Relaxed point defects in SnSSr3 (Pnma)

Each is one defect in a periodic cell, named by the atoms that it adds and removes. Nearby atoms may have rearranged, and its site needn't be the most stable one. Unless it was free, the lattice is the bulk crystal's, which may come from another functional.

Sr in place of one S atom (S11Sn12Sr37, charge +2), relaxed in r2SCAN+rVV10:
60
Lattice="-8.25 0 7.6615 0 -11.1004 7.6615 8.25 11.1004 7.6615" pbc="T T T"
Sr -0.267 -2.414 3.818
S 0.019 -5.394 3.914
Sr 2.481 0.585 5.216
Sr 2.469 4.945 5.336
Sr 1.531 -4.027 6.114
Sr -1.703 -6.141 6.216
Sr -1.543 0.576 6.167
Sr -3.849 -2.72 6.823
Sn 0.66 -8.186 7.333
Sn 0.607 2.754 7.441
S -4.108 0.063 7.602
S -4.188 -5.459 7.683
S 4.084 5.581 7.662
Sn -0.694 -2.704 7.909
Sr -4.397 2.858 8.352
Sr 3.799 2.799 8.479
Sr -6.669 -0.399 8.972
Sr 1.597 -0.577 9.082
Sr 1.599 6.206 9.141
Sr 1.685 -4.971 9.381
Sr 5.544 10.714 9.946
Sr -2.606 -0.533 10.048
Sr -2.578 -4.844 10.07
Sr 5.623 6.085 10.06
Sr -0.153 -8.369 10.646
Sr -0.382 2.84 10.585
Sn -4.954 -2.655 11.319
Sn 3.525 -2.716 11.321
Sn 3.526 8.394 11.289
Sn -3.309 -8.499 11.534
S -0.076 -5.532 11.544
S -0.054 0.073 11.462
S -0.063 5.61 11.474
Sn -3.616 2.865 11.553
Sn 4.684 2.879 11.678
Sr 0.336 -2.708 12.299
Sr 0.249 8.377 12.334
Sr -5.559 -6.651 12.604
Sr -5.674 -10.578 12.833
Sr 2.487 0.708 12.85
Sr 2.461 4.999 12.934
Sr -1.613 0.8 13.843
Sr -1.676 5.02 13.84
Sr -1.588 -6.195 13.897
Sr 6.616 0.693 13.87
Sr -3.514 -2.644 14.406
Sr 4.327 -2.718 14.554
S -4.285 -5.394 15.098
S 4.018 0.097 15.227
Sn 0.52 2.92 15.222
S -4.107 0.045 15.277
Sn -0.513 -2.762 15.484
Sn -0.688 8.473 15.577
Sr 3.743 2.86 16.077
Sr 1.517 -0.497 16.718
Sr 1.504 6.243 16.712
Sr -2.58 -4.873 17.653
Sr -2.551 -0.557 17.705
Sr -0.395 2.841 18.414
S -0.038 0.042 19.154

Sr in place of one S atom (S11Sn12Sr37, charge +4), relaxed in r2SCAN+rVV10:
60
Lattice="-8.25 0 7.6615 0 -11.1004 7.6615 8.25 11.1004 7.6615" pbc="T T T"
S 0.029 -5.442 3.933
Sr -0.492 -2.559 3.925
Sr 2.609 0.624 5.28
Sr 2.483 4.966 5.297
Sr 1.6 -4.034 6.031
Sr -1.707 -6.144 6.243
Sr -1.594 0.589 6.304
Sr -3.867 -2.72 6.875
Sn 0.663 -8.237 7.328
Sn 0.657 2.711 7.369
S -4.125 0.08 7.628
S 4.087 5.582 7.632
S -4.187 -5.457 7.745
Sn -0.679 -2.654 7.768
Sr -4.428 2.875 8.381
Sr 3.837 2.804 8.488
Sr -6.634 -0.428 8.945
Sr 1.614 -0.577 9.065
Sr 1.633 6.232 9.157
Sr 1.69 -4.877 9.339
Sr 5.398 10.629 9.883
Sr 5.599 5.998 10.048
Sr -2.607 -4.718 10.083
Sr -2.606 -0.472 10.07
Sr -0.347 2.845 10.531
Sr -0.159 -8.184 10.568
Sn 3.531 -2.727 11.285
Sn -5.025 -2.523 11.269
S -0.042 0.082 11.443
Sn 3.554 8.337 11.353
S -0.096 -5.438 11.506
Sn -3.582 2.857 11.545
S -0.049 5.604 11.479
Sn -3.221 -8.628 11.567
Sn 4.679 2.891 11.689
Sr 0.391 -2.664 12.35
Sr 0.256 8.363 12.377
Sr -5.54 -6.78 12.607
Sr -5.66 -10.667 12.822
Sr 2.488 0.736 12.817
Sr 2.476 5.011 12.953
Sr -1.694 4.962 13.806
Sr -1.541 -6.174 13.907
Sr 6.593 0.674 13.876
Sr -1.569 0.794 13.859
Sr -3.511 -2.633 14.422
Sr 4.297 -2.726 14.504
S -4.282 -5.408 15.027
S 3.958 0.082 15.193
S -4.062 0.054 15.301
Sn 0.523 2.947 15.261
Sn -0.518 -2.8 15.486
Sn -0.74 8.559 15.674
Sr 3.759 2.854 16.068
Sr 1.469 -0.503 16.698
Sr 1.476 6.268 16.726
Sr -2.558 -4.866 17.641
Sr -2.543 -0.573 17.727
Sr -0.425 2.809 18.428
S -0.035 0.016 19.172

Sr in place of one S atom (S11Sn12Sr37, charge -2, atomic moments summing to 0.4 μB), relaxed in r2SCAN+rVV10:
60
Lattice="-8.25 0 7.6615 0 -11.1004 7.6615 8.25 11.1004 7.6615" pbc="T T T"
Sr -0.858 -2.552 3.237
S -0.017 -5.366 3.849
Sr 2.524 0.56 5.241
Sr 2.56 4.976 5.234
Sr 0.678 -2.89 5.905
Sr -1.542 -6.099 6.307
Sr -1.436 0.518 6.277
Sr -3.535 -2.735 6.637
Sn 0.71 -8.323 7.369
Sn 0.673 2.794 7.47
S -4.13 -5.441 7.649
S -4.054 0.01 7.617
S 4.137 5.553 7.636
Sr -4.329 2.776 8.442
Sr 3.873 2.766 8.389
Sn -0.815 -2.794 8.644
Sr 1.622 -0.572 9.045
Sr -6.632 -0.531 8.985
Sr 1.573 6.175 9.005
Sr 1.662 -4.971 9.09
Sr -2.704 -4.894 10.218
Sr -2.658 -0.591 10.163
Sr 5.537 5.822 10.174
Sr -0.243 -8.371 10.61
Sr -0.304 2.809 10.624
Sn 3.547 8.392 11.02
Sn -5.071 -2.661 11.299
Sn 3.606 -2.734 11.402
S 0.036 5.576 11.435
S 0.024 -5.626 11.481
S 0.019 0.087 11.481
Sn -3.508 -8.208 11.593
Sn -3.497 2.805 11.662
Sn 4.75 2.801 11.656
Sr 0.295 -2.767 12.102
Sr 0.371 8.379 12.12
Sr 2.552 0.608 12.846
Sr -5.665 -10.459 12.916
Sr 2.563 5.037 12.91
Sr -5.693 -6.078 12.953
Sr -1.574 5.077 13.848
Sr -1.508 -6.178 13.886
Sr 6.701 0.577 13.901
Sr -1.545 0.665 13.869
Sr -3.805 -2.772 14.476
Sr 4.417 -2.715 14.707
Sn 0.544 2.888 15.193
S -3.99 -5.582 15.334
S -4.027 0.029 15.306
S 4.08 0.134 15.256
Sn -0.553 8.394 15.276
Sn -0.568 -2.735 15.381
Sr 3.733 2.918 16.04
Sr 1.528 -0.506 16.668
Sr 1.596 6.276 16.741
Sr -2.507 -4.879 17.701
Sr -2.509 -0.564 17.701
Sr 5.384 -0.082 17.806
Sr -0.198 2.883 18.458
S 0.024 0.072 19.118

Sr in place of one S atom (S11Sn12Sr37, charge -4), loosely relaxed in r2SCAN+rVV10:
60
Lattice="-8.25 0 7.6615 0 -11.1004 7.6615 8.25 11.1004 7.6615" pbc="T T T"
Sr 0.14 -2.237 3.216
S 0.004 -5.322 3.846
Sr 2.568 0.491 5.141
Sr 2.51 4.94 5.339
Sr 0.658 -3.107 6.041
Sr -1.551 -6.148 6.224
Sr -1.354 0.423 6.168
Sr -3.526 -2.741 6.559
Sn 0.736 -8.288 7.302
S -3.957 0.014 7.506
Sn 0.633 2.751 7.548
S -4.12 -5.461 7.606
S 4.075 5.589 7.742
Sr -4.302 2.747 8.446
Sr -6.649 -0.393 8.489
Sr 3.833 2.803 8.49
Sn -0.834 -2.82 8.707
Sr 1.561 -0.57 9.047
Sr 1.526 6.252 9.122
Sr 1.651 -5.064 9.161
Sr -2.716 -0.628 10.146
Sr 5.445 10.633 10.118
Sr -2.638 -5.029 10.162
Sr 5.583 6.312 10.229
Sr -0.15 -8.509 10.553
Sr -0.338 2.837 10.715
Sn 3.204 8.42 11.147
Sn 3.528 -2.751 11.309
Sn -4.891 -2.835 11.432
S 0.027 -5.712 11.507
S -0.039 0.078 11.489
S -0.059 5.631 11.511
Sn -3.347 -8.328 11.587
Sn -3.516 2.878 11.701
Sn 4.716 2.876 11.704
Sr 0.205 -2.793 12.073
Sr 0.167 8.457 12.323
Sr -5.657 -10.408 12.769
Sr -5.648 -6.167 12.843
Sr 2.49 0.67 12.877
Sr 2.488 5.061 12.909
Sr -1.534 -6.239 13.891
Sr 6.645 0.639 13.895
Sr -1.596 0.677 13.895
Sr -1.636 5.063 13.933
Sr -3.745 -2.771 14.559
Sr 4.271 -2.73 14.568
Sn 0.586 2.894 15.089
S -4.04 -5.595 15.316
Sn -0.573 -2.746 15.341
S -4.099 0.049 15.317
S 4.044 0.083 15.27
Sn -0.8 8.311 15.483
Sr 3.743 2.862 16.098
Sr 1.467 -0.537 16.715
Sr 1.582 6.173 16.681
Sr -2.569 -4.943 17.744
Sr -2.577 -0.547 17.718
Sr -0.322 2.912 18.329
S -0.08 0.121 19.104

Sr in place of one S atom (S11Sn12Sr37, charge +3, atomic moments summing to 0.2 μB), relaxed in r2SCAN+rVV10:
60
Lattice="-8.25 0 7.6615 0 -11.1004 7.6615 8.25 11.1004 7.6615" pbc="T T T"
S 0.028 -5.418 3.926
Sr -0.402 -2.49 3.878
Sr 2.532 0.599 5.254
Sr 2.478 4.956 5.306
Sr 1.579 -4.014 6.061
Sr -1.702 -6.139 6.229
Sr -1.58 0.583 6.225
Sr -3.865 -2.716 6.857
Sn 0.646 -8.226 7.351
Sn 0.628 2.732 7.399
S -4.123 0.076 7.619
S 4.083 5.579 7.641
S -4.184 -5.459 7.714
Sn -0.683 -2.666 7.806
Sr -4.423 2.867 8.374
Sr 3.816 2.799 8.474
Sr -6.65 -0.422 8.981
Sr 1.607 -0.574 9.072
Sr 1.617 6.213 9.144
Sr 1.678 -4.913 9.352
Sr 5.49 10.686 9.909
Sr 5.609 6.03 10.048
Sr -2.595 -4.777 10.076
Sr -2.602 -0.493 10.055
Sr -0.169 -8.277 10.628
Sr -0.361 2.84 10.556
Sn 3.529 -2.725 11.301
Sn -4.984 -2.59 11.284
Sn 3.558 8.374 11.317
S -0.089 -5.478 11.52
S -0.043 0.075 11.454
S -0.051 5.606 11.477
Sn -3.284 -8.549 11.557
Sn -3.598 2.851 11.556
Sn 4.681 2.885 11.673
Sr 0.375 -2.686 12.334
Sr 0.261 8.369 12.358
Sr -5.569 -6.724 12.626
Sr -5.667 -10.618 12.832
Sr 2.49 0.728 12.838
Sr 2.474 5 12.946
Sr -1.59 0.802 13.849
Sr -1.679 4.996 13.827
Sr -1.573 -6.197 13.893
Sr 6.602 0.679 13.868
Sr -3.505 -2.638 14.408
Sr 4.315 -2.724 14.53
S -4.287 -5.399 15.062
S 3.992 0.09 15.214
Sn 0.526 2.932 15.242
S -4.084 0.047 15.285
Sn -0.513 -2.782 15.488
Sn -0.71 8.508 15.622
Sr 3.754 2.859 16.084
Sr 1.502 -0.507 16.713
Sr 1.494 6.258 16.724
Sr -2.566 -4.869 17.646
Sr -2.547 -0.571 17.714
Sr -0.411 2.823 18.417
S -0.036 0.026 19.16

Sr in place of one S atom (S11Sn12Sr37, charge +1, atomic moments summing to 0.2 μB), relaxed in r2SCAN+rVV10:
60
Lattice="-8.25 0 7.6615 0 -11.1004 7.6615 8.25 11.1004 7.6615" pbc="T T T"
Sr -0.29 -2.406 3.848
S 0.015 -5.375 3.936
Sr 2.517 0.513 5.236
Sr 2.485 4.951 5.328
Sr 1.548 -3.879 6.147
Sr -1.544 0.543 6.205
Sr -1.681 -6.1 6.264
Sr -3.911 -2.738 6.88
Sn 0.655 -8.219 7.345
Sn 0.598 2.757 7.422
S -4.106 0.072 7.593
S 4.089 5.587 7.673
Sn -0.817 -2.804 7.969
Sr -4.384 2.862 8.338
Sr 3.79 2.804 8.483
Sr 1.617 -0.698 8.962
Sr -6.635 -0.406 8.98
Sr 1.586 6.201 9.128
Sr 1.697 -4.921 9.356
Sr -2.579 -0.586 10.013
Sr 5.541 10.732 9.962
Sr -2.599 -4.853 10.069
Sr 5.624 6.098 10.083
Sr -0.367 2.82 10.575
Sr -0.141 -8.353 10.656
Sn -4.955 -2.659 11.219
Sn 3.517 8.405 11.284
Sn 3.557 -2.729 11.367
S -0.018 0.052 11.417
S -0.057 -5.524 11.529
S -0.067 5.605 11.468
Sn -3.327 -8.469 11.568
Sn -3.607 2.856 11.551
Sn 4.694 2.887 11.682
Sr 0.336 -2.708 12.289
Sr 0.233 8.38 12.317
Sr -5.605 -6.609 12.664
Sr -5.676 -10.564 12.838
Sr 2.501 0.684 12.831
Sr 2.452 4.986 12.939
Sr -1.595 0.782 13.811
Sr -1.685 5.027 13.834
Sr -1.595 -6.17 13.873
Sr 6.613 0.687 13.87
Sr -3.552 -2.613 14.377
Sr 4.334 -2.709 14.595
S -4.267 -5.396 15.088
S 4.019 0.111 15.238
Sn 0.511 2.915 15.211
S -4.029 0.101 15.29
S 4.034 5.596 15.338
Sn -0.521 -2.765 15.476
Sn -0.675 8.493 15.575
Sr 3.717 2.854 16.119
Sr 1.512 -0.512 16.716
Sr 1.51 6.258 16.733
Sr -2.571 -4.874 17.613
Sr -2.54 -0.561 17.693
Sr -0.397 2.855 18.402
S -0.037 0.054 19.146

Sr in place of one S atom (S11Sn12Sr37, charge -1, atomic moments summing to 0.2 μB), loosely relaxed in r2SCAN+rVV10:
60
Lattice="-8.25 0 7.6615 0 -11.1004 7.6615 8.25 11.1004 7.6615" pbc="T T T"
Sr -0.53 -2.44 3.202
S -0.078 -5.296 3.931
Sr 2.518 0.617 5.194
Sr 2.545 4.941 5.224
Sr 0.787 -2.902 5.987
Sr -1.61 -6.15 6.316
Sr -1.423 0.5 6.258
Sr -3.683 -2.697 6.769
Sn 0.691 -8.276 7.327
Sn 0.662 2.783 7.451
S -4.15 -5.45 7.638
S -4.039 0.07 7.614
S 4.126 5.546 7.612
Sr 3.849 2.756 8.398
Sr -4.364 2.811 8.486
Sn -0.853 -2.804 8.592
Sr -6.625 -0.427 8.92
Sr 1.579 6.154 9.008
Sr 1.625 -0.614 9.05
Sr 1.7 -4.914 9.153
Sr 5.581 5.886 10.086
Sr -2.711 -4.904 10.212
Sr -2.657 -0.582 10.171
Sr 5.334 10.925 10.155
Sr -0.263 -8.374 10.563
Sr -0.284 2.797 10.605
Sn 3.57 8.307 11.134
Sn -5.09 -2.663 11.277
Sn 3.592 -2.729 11.372
S 0.027 5.57 11.422
S 0.002 -5.624 11.473
S 0.017 0.069 11.482
Sn -3.519 -8.232 11.568
Sn -3.455 2.823 11.671
Sn 4.74 2.822 11.67
Sr 0.283 -2.773 12.142
Sr 0.357 8.368 12.135
Sr 2.55 0.607 12.848
Sr -5.69 -10.426 12.925
Sr -5.672 -6.1 12.928
Sr 2.521 5.023 12.907
Sr -1.583 5.043 13.825
Sr -1.521 -6.198 13.875
Sr 6.696 0.56 13.917
Sr -1.546 0.696 13.869
Sr -3.696 -2.774 14.456
Sr 4.423 -2.731 14.653
Sn 0.542 2.898 15.234
S -4.015 -5.564 15.304
S -4.053 0.013 15.273
S 4.071 0.1 15.259
Sn -0.544 8.374 15.287
Sn -0.531 -2.729 15.411
Sr 3.745 2.886 16.022
Sr 1.546 -0.506 16.697
Sr 1.576 6.206 16.741
Sr -2.505 -4.895 17.691
Sr -2.506 -0.549 17.691
Sr -0.235 2.887 18.491
S 0.022 0.066 19.128

Sr in place of one Sn atom (S12Sn11Sr37, charge +2, atomic moments summing to 0.4 μB), loosely relaxed in r2SCAN+rVV10:
60
Lattice="-8.25 0 7.6615 0 -11.1004 7.6615 8.25 11.1004 7.6615" pbc="T T T"
S -0.016 -5.54 3.854
S 0.044 0.004 3.856
Sr 0.286 -2.797 4.631
Sr 2.756 0.205 4.994
Sr 2.738 5.342 5.032
Sr -1.625 -6.176 6.237
Sr -1.751 0.406 6.167
Sr -3.917 -2.842 6.873
Sr 1.163 2.736 7.313
Sn 0.622 -8.328 7.461
S 4.015 0.064 7.647
S -4.208 -0.054 7.679
S 4.049 5.552 7.658
Sn -0.669 -2.826 7.807
Sr 4.725 2.804 8.288
Sr -4.354 2.756 8.514
Sr 1.495 -5.003 9.017
Sr -6.742 -0.609 9.025
Sr 1.625 -0.813 9.183
Sr 1.64 6.364 9.19
Sr -2.462 -0.705 9.943
Sr -2.522 -5.015 10.028
Sr 5.72 10.537 10.036
Sr 5.693 6.21 10.087
Sr -0.259 -8.337 10.662
Sr -0.535 2.786 10.797
Sn -4.68 -2.846 11.34
Sn 3.547 -2.753 11.327
Sn 3.523 8.409 11.337
S 0.033 -5.574 11.518
S 0.005 0.003 11.472
S 0.015 5.57 11.493
Sn 4.719 2.778 11.588
Sn -3.446 -8.334 11.726
Sn -3.652 2.787 11.891
Sr 0.268 -2.777 12.285
Sr 0.316 8.35 12.352
Sr -5.727 -10.474 12.924
Sr -5.719 -6.178 12.924
Sr 2.519 0.639 12.901
Sr 2.515 4.887 12.91
Sr -1.726 -6.013 13.848
Sr -1.583 0.439 13.854
Sr 6.619 0.632 13.9
Sr -1.564 5.146 13.88
Sr -3.896 -2.774 14.6
Sr 4.392 -2.711 14.573
Sn 0.412 2.774 15.213
S 4.069 0.061 15.33
S 4.061 5.487 15.329
S -4.194 -5.545 15.351
Sn -0.656 -2.731 15.473
Sn -0.663 8.319 15.519
Sr 3.703 2.774 16.248
Sr 1.53 -0.572 16.765
Sr 1.54 6.166 16.772
Sr -2.464 -4.876 17.635
Sr -2.543 -0.582 17.723
Sr -0.272 2.778 18.472
S -0.026 -0.013 19.187

Sr in place of one Sn atom (S12Sn11Sr37, charge +4), relaxed in r2SCAN+rVV10:
60
Lattice="-8.25 0 7.6615 0 -11.1004 7.6615 8.25 11.1004 7.6615" pbc="T T T"
S 0.103 0.016 3.89
Sr 0.424 -2.825 4.618
Sr 2.8 0.28 5.044
Sr 2.819 5.232 5.014
Sr -2.079 -0.086 5.813
Sr -1.648 -6.188 6.15
Sr -4.043 -2.881 7.003
Sr 0.024 2.813 7.122
Sn 0.565 -8.303 7.484
S 4.098 5.655 7.617
S -4.226 -0.069 7.729
S 4.041 0.047 7.668
Sn -0.643 -2.725 7.786
Sr 4.22 2.841 8.226
Sr -4.416 2.738 8.437
Sr -6.737 -0.569 9.045
Sr 1.493 -4.995 9.053
Sr 1.656 -0.751 9.224
Sr 1.762 6.42 9.248
Sr -2.394 -4.948 9.923
Sr 5.851 10.464 9.886
Sr -2.461 -0.656 10.014
Sr 5.703 6.25 10.08
Sr -0.288 -8.347 10.628
Sn 3.569 -2.804 11.237
Sr -0.23 2.777 11.335
Sn 3.637 8.522 11.426
Sn -4.528 -2.934 11.485
S 0.04 -0.063 11.511
Sn 4.661 2.811 11.491
S 0.089 5.617 11.507
S 0.089 -5.627 11.578
Sn -3.486 2.745 11.714
Sn -3.338 -8.336 11.926
Sr 0.382 -2.808 12.347
Sr 0.352 8.405 12.293
Sr -5.782 -10.459 12.939
Sr 2.593 0.62 12.911
Sr -5.791 -6.233 12.959
Sr 2.586 4.941 12.955
Sr -2.108 -5.483 13.481
Sr 6.631 0.72 13.809
Sr -1.575 0.35 13.926
Sr -1.483 5.168 13.968
Sr 4.509 -2.688 14.416
Sr -4.016 -2.763 14.805
Sn 0.572 2.728 15.058
S 4.147 0.06 15.303
S -4.231 -5.576 15.403
S 4.125 5.432 15.373
Sn -0.647 -2.826 15.536
Sn -0.552 8.293 15.476
Sr 3.815 2.742 16.367
Sr 1.589 -0.597 16.724
Sr 1.606 6.145 16.794
Sr -2.42 -4.989 17.661
Sr -2.55 -0.568 17.735
Sr -0.403 2.796 18.223
S -0.007 0.06 19.104
S -0.009 5.532 19.127

Sr in place of one Sn atom (S12Sn11Sr37, charge -2, atomic moments summing to 0.4 μB), relaxed in r2SCAN+rVV10:
60
Lattice="-8.25 0 7.6615 0 -11.1004 7.6615 8.25 11.1004 7.6615" pbc="T T T"
S -0.002 -0.039 3.733
Sr 0.335 -2.756 4.674
Sr 2.664 0.324 5.035
Sr 2.648 5.254 5.074
Sr -1.57 0.523 6.207
Sr -1.51 -6.17 6.297
Sr -3.829 -2.824 6.73
Sr 1.134 2.707 7.35
Sn 0.741 -8.35 7.482
S -4.15 -0.086 7.589
S 3.989 0.171 7.713
S 4.081 5.482 7.706
Sn -0.68 -2.933 7.808
Sr -4.222 2.747 8.425
Sr 1.555 -5.012 9.049
Sr -6.677 -0.606 9.006
Sr 4.137 2.824 8.992
Sr 1.465 -0.695 9.104
Sr 1.482 6.24 9.068
Sr -2.482 -0.671 9.943
Sr -2.574 -5.001 10.018
Sr 5.68 10.537 10.032
Sr 5.747 6.233 10.074
Sr -0.215 -8.325 10.71
Sr -0.475 2.758 10.651
Sn 3.469 8.356 11.232
Sn 3.486 -2.752 11.323
S -0.031 -5.51 11.438
Sn -4.692 -2.802 11.36
S -8.218 -5.501 11.506
S -0.071 5.565 11.545
Sn -3.525 -8.333 11.554
S -0.1 -0.052 11.568
Sn -3.668 2.804 11.738
Sn 5.006 2.764 12.045
Sr 0.273 8.312 12.295
Sr 0.223 -2.777 12.412
Sr 2.524 0.65 12.778
Sr 2.529 4.856 12.759
Sr -5.688 -10.491 12.893
Sr -5.668 -6.148 12.903
Sr -1.594 -6.106 13.891
Sr -1.681 0.645 13.908
Sr -1.643 4.918 13.895
Sr 6.719 0.598 13.952
Sr 4.399 -2.787 14.564
Sr -3.921 -2.708 14.641
Sn 0.533 2.784 15.215
S 4.063 5.553 15.242
S -4.155 -5.515 15.293
S 4.079 -0.012 15.262
Sn -0.646 8.32 15.498
Sn -0.745 -2.626 15.581
Sr 3.802 2.775 15.996
Sr 1.545 -0.535 16.732
Sr 1.567 6.136 16.718
Sr -2.504 -4.939 17.656
Sr -2.552 -0.575 17.757
Sr -0.16 2.788 18.493
S 0.012 -0.021 19.186

Sr in place of one Sn atom (S12Sn11Sr37, charge -4), relaxed in r2SCAN+rVV10:
60
Lattice="-8.25 0 7.6615 0 -11.1004 7.6615 8.25 11.1004 7.6615" pbc="T T T"
S 0.035 -0.072 3.736
Sr 0.367 -2.8 4.602
Sr 2.659 0.345 5.072
Sr 2.643 5.245 5.128
Sr -1.609 0.482 6.168
Sr -1.487 -6.227 6.274
Sr -3.789 -2.861 6.683
Sr 0.84 2.799 7.279
Sn 0.783 -8.375 7.498
S -4.159 -0.124 7.554
S 3.958 0.132 7.73
S 4.068 5.506 7.745
Sn -0.632 -2.937 7.754
Sr -4.109 2.744 8.372
Sr 3.975 2.817 8.944
Sr -6.659 -0.61 8.98
Sr 1.552 -5.015 9.058
Sr 1.448 6.285 9.086
Sr 1.454 -0.675 9.18
Sr -2.444 -0.63 9.89
Sr -2.524 -4.976 9.998
Sr 5.699 10.518 10.034
Sr 5.734 6.224 10.11
Sr -0.114 -8.344 10.742
Sr -0.459 2.762 10.654
Sn 3.445 8.365 11.207
Sn 3.485 -2.762 11.334
Sn -4.644 -2.797 11.357
S -8.213 -5.539 11.479
S -0.002 -5.513 11.463
S -0.113 -0.078 11.619
S -0.089 5.602 11.573
Sn -3.372 -8.331 11.681
Sn -3.683 2.809 11.744
Sn 5.05 2.767 11.966
Sr 0.285 8.33 12.349
Sr 0.258 -2.789 12.485
Sr 2.511 4.789 12.746
Sr -5.678 -10.443 12.846
Sr 2.504 0.73 12.802
Sr -5.672 -6.205 12.858
Sr -1.671 -6.04 13.86
Sr -1.702 0.632 13.944
Sr 6.717 0.636 13.936
Sr -1.653 4.933 13.916
Sr 4.39 -2.767 14.581
Sr -3.964 -2.708 14.656
Sn 0.578 2.792 15.111
S 4.098 5.522 15.23
S -4.202 -5.506 15.275
S 4.09 0.023 15.27
Sn -0.801 -2.565 15.605
Sn -0.662 8.295 15.555
Sr 3.796 2.779 16.15
Sr 1.546 -0.533 16.738
Sr 1.601 6.118 16.709
Sr -2.503 -4.957 17.624
Sr -2.564 -0.581 17.793
Sr -0.163 2.77 18.377
S 0.001 -0.023 19.186

Sr in place of one Sn atom (S12Sn11Sr37, charge +3, atomic moments summing to 0.2 μB), loosely relaxed in r2SCAN+rVV10:
60
Lattice="-8.25 0 7.6615 0 -11.1004 7.6615 8.25 11.1004 7.6615" pbc="T T T"
S -0.01 0.015 3.819
Sr 0.245 -2.781 4.607
Sr 2.636 0.303 5.038
Sr 2.628 5.212 5.093
Sr -1.623 -6.139 6.228
Sr -1.607 0.562 6.236
Sr -3.872 -2.794 6.824
Sn 0.601 -8.32 7.393
S -4.162 -0.013 7.645
S 3.919 0.153 7.671
S 3.99 5.399 7.693
Sn -0.648 -2.824 7.793
Sr 5.313 2.778 7.981
Sr 1.954 2.785 8.125
Sr -4.449 2.741 8.557
Sr 1.499 -5.062 9.003
Sr -6.733 -0.615 9.01
Sr 1.627 -0.933 9.212
Sr 1.607 6.464 9.154
Sr -2.493 -0.683 9.948
Sr 5.671 10.554 10.05
Sr -2.582 -4.995 10.059
Sr 5.639 6.162 10.093
Sr -0.304 -8.355 10.563
Sr -0.509 2.761 11.246
Sn -4.739 -2.768 11.315
Sn 4.567 2.777 11.282
Sn 3.482 8.405 11.295
Sn 3.524 -2.805 11.395
S 0 5.605 11.42
S -0.023 -5.612 11.472
S 0.012 -0.078 11.455
S 8.218 5.571 11.49
Sn -3.459 -8.334 11.672
Sn -3.659 2.773 11.895
Sr 0.254 -2.861 12.316
Sr 0.3 8.403 12.318
Sr 2.533 4.945 12.846
Sr -5.717 -10.468 12.904
Sr -5.686 -6.16 12.895
Sr 2.532 0.61 12.868
Sr -1.627 0.162 13.807
Sr -1.594 5.423 13.834
Sr -1.53 -6.195 13.947
Sr 6.606 0.599 13.905
Sr -3.941 -2.818 14.558
Sr 4.303 -2.736 14.647
Sn 0.364 2.777 15.073
S -4.119 -5.605 15.327
S 4.039 0.077 15.313
S 4.045 5.518 15.291
Sn -0.723 -2.732 15.492
Sn -0.712 8.351 15.497
Sr 3.671 2.804 16.204
Sr 1.471 -0.518 16.73
Sr 1.511 6.206 16.737
Sr -2.538 -4.887 17.667
Sr -2.62 -0.564 17.753
Sr -0.287 2.802 18.467
S -0.062 0.026 19.166

Sr in place of one Sn atom (S12Sn11Sr37, charge +1, atomic moments summing to 0.6 μB), relaxed in r2SCAN+rVV10:
60
Lattice="-8.25 0 7.6615 0 -11.1004 7.6615 8.25 11.1004 7.6615" pbc="T T T"
S 0.014 -0.025 3.831
S -0.015 -5.528 3.855
Sr 0.282 -2.785 4.664
Sr 2.711 0.247 5.013
Sr 2.688 5.291 5.063
Sr -1.613 -6.179 6.249
Sr -1.684 0.532 6.182
Sr -3.866 -2.809 6.843
Sr 1.18 2.71 7.353
Sn 0.62 -8.339 7.496
S 4.015 0.052 7.65
S -4.179 -0.034 7.665
S 4.058 5.543 7.668
Sn -0.665 -2.889 7.829
Sr 4.733 2.796 8.298
Sr -4.371 2.756 8.546
Sr 1.513 -5.036 9.033
Sr -6.73 -0.601 9.026
Sr 1.603 -0.83 9.15
Sr 1.607 6.342 9.149
Sr -2.445 -0.698 9.928
Sr -2.55 -5.01 10.044
Sr 5.7 10.551 10.046
Sr 5.696 6.213 10.087
Sr -0.272 -8.338 10.725
Sr -0.503 2.782 10.869
Sn -4.702 -2.803 11.316
Sn 3.543 -2.781 11.336
Sn 3.504 8.394 11.314
S 0.003 -5.552 11.503
S 0.014 -0.024 11.476
S 0.014 5.587 11.492
Sn 4.744 2.781 11.606
Sn -3.523 -8.334 11.658
Sn -3.636 2.79 11.894
Sr 0.262 -2.796 12.318
Sr 0.306 8.361 12.338
Sr -5.729 -10.473 12.934
Sr -5.72 -6.176 12.932
Sr 2.529 0.628 12.883
Sr 2.528 4.914 12.885
Sr -1.591 0.412 13.848
Sr -1.655 -6.143 13.87
Sr 6.621 0.643 13.899
Sr -1.578 5.177 13.868
Sr -3.861 -2.795 14.559
Sr 4.386 -2.722 14.576
Sn 0.387 2.786 15.177
S -4.166 -5.559 15.334
S 4.067 0.057 15.315
S 4.055 5.518 15.309
Sn -0.661 -2.687 15.5
Sn -0.666 8.327 15.509
Sr 3.681 2.789 16.18
Sr 1.539 -0.553 16.774
Sr 1.549 6.19 16.773
Sr -2.46 -4.894 17.626
Sr -2.552 -0.593 17.728
Sr -0.244 2.788 18.458
S -0.031 0 19.187
